Relaxed point defects in Fe2CoSn (F-43m)

Each is one defect in a periodic cell, named by the atoms that it adds and removes. Nearby atoms may have rearranged, and its site needn't be the most stable one. Unless it was free, the lattice is the bulk crystal's, which may come from another functional.

Pb in place of one Fe atom (Co16Fe31PbSn16, net moment 98.8 μB), relaxed in r2SCAN:
64
Lattice="-5.9715 5.9715 -5.9715 5.9715 5.9715 -5.9715 5.9715 -5.9715 -5.9715" pbc="T T T"
Co 3.007 3.007 -14.941
Co 5.963 5.963 -14.921
Sn 4.502 4.502 -13.459
Fe 3.018 3.018 -11.975
Co 5.984 3.007 -11.964
Fe 8.94 2.997 -11.954
Co 3.007 5.984 -11.964
Fe 2.997 8.94 -11.954
Fe 5.961 5.961 -11.926
Pb 1.493 1.493 -10.45
Sn 4.582 1.493 -10.45
Fe 7.464 1.493 -10.45
Sn 10.347 1.493 -10.45
Fe 4.486 4.486 -10.459
Sn 1.493 4.582 -10.45
Fe 1.493 7.464 -10.45
Sn 1.493 10.347 -10.45
Co 5.95 5.95 -8.969
Co 3.007 -2.998 -8.936
Fe 3.018 -0.032 -8.926
Co 5.984 -0.021 -8.936
Fe 8.94 -0.011 -8.946
Co -2.998 3.007 -8.936
Fe -0.032 3.018 -8.926
Co 2.994 2.994 -8.949
Fe 5.989 2.997 -8.946
Co -0.021 5.984 -8.936
Fe 2.997 5.989 -8.946
Fe -0.011 8.94 -8.946
Fe 1.501 -1.5 -7.457
Fe 7.473 -1.485 -7.472
Fe -1.5 1.501 -7.457
Fe 4.486 1.484 -7.457
Sn 7.464 1.493 -7.464
Fe 1.484 4.486 -7.457
Sn 4.455 4.455 -7.488
Fe 7.456 4.471 -7.472
Fe -1.485 7.473 -7.472
Sn 1.493 7.464 -7.464
Fe 4.471 7.456 -7.472
Sn 4.502 -1.516 -7.441
Sn 1.493 1.493 -7.361
Sn -1.516 4.502 -7.441
Co 5.963 -2.978 -5.98
Co 3.007 -0.021 -5.959
Fe 5.961 0.017 -5.982
Co -0.021 3.007 -5.959
Fe 2.997 2.997 -5.954
Co 5.95 2.974 -5.993
Fe 5.94 5.94 -6.003
Co -2.978 5.963 -5.98
Fe 0.017 5.961 -5.982
Co 2.974 5.95 -5.993
Sn 1.493 -1.493 -4.479
Fe 4.471 -1.485 -4.47
Sn -1.493 1.493 -4.479
Fe 1.493 1.493 -4.479
Sn 4.479 1.493 -4.479
Fe -1.485 4.471 -4.47
Sn 1.493 4.479 -4.479
Fe 4.471 4.471 -4.487
Fe 2.997 -0.011 -3.003
Fe -0.011 2.997 -3.003
Sn 1.493 1.493 -1.596

Pb in place of one Co atom (Co15Fe32PbSn16, net moment 99.7 μB), relaxed in r2SCAN:
64
Lattice="-5.9715 5.9715 -5.9715 5.9715 5.9715 -5.9715 5.9715 -5.9715 -5.9715" pbc="T T T"
Fe 4.479 4.479 -16.402
Co 5.95 5.95 -14.943
Sn 1.514 1.514 -13.443
Sn 4.457 4.457 -13.443
Fe 7.464 4.459 -13.435
Fe 4.459 7.464 -13.435
Co 5.993 3 -11.965
Co 3 5.993 -11.965
Co 8.943 0.022 -11.921
Fe 0.075 0.075 -11.868
Fe 2.986 2.986 -11.886
Fe 5.897 5.897 -11.868
Co 0.022 8.943 -11.921
Sn 4.632 1.34 -10.603
Sn 1.34 4.632 -10.603
Fe 1.431 1.431 -10.512
Fe 7.484 1.492 -10.451
Fe 4.541 4.541 -10.512
Fe 1.492 7.484 -10.451
Sn 1.514 -1.5 -10.429
Sn -1.5 1.514 -10.429
Sn 7.472 4.457 -10.429
Sn 4.457 7.472 -10.429
Fe 8.957 0 -8.957
Fe 2.986 0.057 -8.957
Fe 0.057 2.986 -8.957
Pb 2.986 2.986 -8.957
Fe 5.915 2.986 -8.957
Fe 2.986 5.915 -8.957
Fe 0 8.957 -8.957
Co 5.993 -0.022 -8.943
Co -0.022 5.993 -8.943
Fe 4.479 -4.459 -7.464
Sn 4.457 -1.5 -7.486
Fe 7.464 -1.492 -7.484
Sn 7.472 1.514 -7.486
Fe -4.459 4.479 -7.464
Sn -1.5 4.457 -7.486
Fe -1.492 7.464 -7.484
Sn 1.514 7.472 -7.486
Fe 4.541 1.431 -7.402
Fe 1.431 4.541 -7.402
Sn 1.34 1.34 -7.311
Sn 4.632 4.632 -7.311
Fe 2.986 -2.986 -5.972
Co 5.95 -3 -5.993
Fe 5.897 0.075 -6.046
Fe -2.986 2.986 -5.972
Fe 2.986 2.986 -6.028
Co -3 5.95 -5.993
Fe 0.075 5.897 -6.046
Co 3 -0.022 -5.95
Co -0.022 3 -5.95
Fe 4.459 -1.492 -4.479
Fe 1.492 1.492 -4.459
Sn 4.457 1.514 -4.471
Fe -1.492 4.459 -4.479
Sn 1.514 4.457 -4.471
Co 2.986 -2.986 -2.986
Co 0.022 0.022 -3
Fe 2.986 0 -2.986
Co -2.986 2.986 -2.986
Fe 0 2.986 -2.986
Co 2.986 2.986 -2.986

Pb in place of one Sn atom (Co16Fe32PbSn15, net moment 103.2 μB), relaxed in r2SCAN:
64
Lattice="-5.9715 5.9715 -5.9715 5.9715 5.9715 -5.9715 5.9715 -5.9715 -5.9715" pbc="T T T"
Fe 4.479 4.479 -16.401
Sn 1.496 1.496 -13.43
Sn 4.479 4.479 -13.436
Fe 0.013 0.013 -11.93
Co 2.989 0.002 -11.941
Co 8.935 0.022 -11.921
Co 0.002 2.989 -11.941
Fe 2.988 2.988 -11.939
Co 5.974 2.984 -11.946
Fe 8.959 2.982 -11.945
Co 2.984 5.974 -11.946
Fe 5.969 5.969 -11.939
Co 0.022 8.935 -11.921
Fe 2.982 8.959 -11.945
Sn 4.485 1.49 -10.453
Fe 7.47 1.487 -10.456
Sn 1.49 4.485 -10.453
Fe 4.479 4.479 -10.471
Sn 7.467 4.473 -10.453
Fe 1.487 7.47 -10.456
Sn 4.473 7.467 -10.453
Sn 1.496 -1.487 -10.447
Sn -1.487 1.496 -10.447
Fe 1.499 1.499 -10.444
Co 0.002 0.002 -8.954
Fe 2.988 0.004 -8.955
Co 5.974 -0.003 -8.96
Fe 8.959 -0.002 -8.961
Fe 0.004 2.988 -8.955
Co 2.964 2.964 -8.979
Fe 5.985 2.972 -8.971
Co -0.003 5.974 -8.96
Fe 2.972 5.985 -8.971
Fe -0.002 8.959 -8.961
Fe 4.479 -4.458 -7.464
Fe 1.493 -1.493 -7.464
Sn 4.479 -1.493 -7.464
Fe 7.464 -1.493 -7.464
Fe -1.493 1.493 -7.464
Sn 1.49 1.49 -7.458
Fe 4.479 1.472 -7.464
Sn 7.467 1.49 -7.47
Fe -4.458 4.479 -7.464
Sn -1.493 4.479 -7.464
Fe 1.472 4.479 -7.464
Pb 4.479 4.479 -7.464
Fe -1.493 7.464 -7.464
Sn 1.49 7.467 -7.47
Co 2.984 -0.003 -5.969
Fe 5.969 0.004 -5.974
Co -0.003 2.984 -5.969
Fe 2.972 2.972 -5.958
Fe 0.004 5.969 -5.974
Fe 4.479 -1.493 -4.479
Fe 1.487 1.487 -4.473
Sn 4.473 1.49 -4.476
Fe -1.493 4.479 -4.479
Sn 1.49 4.473 -4.476
Co 2.989 -2.988 -2.988
Co 0.022 0.022 -3.008
Fe 2.982 -0.002 -2.984
Co -2.988 2.989 -2.988
Fe -0.002 2.982 -2.984
Co 2.984 2.984 -2.983
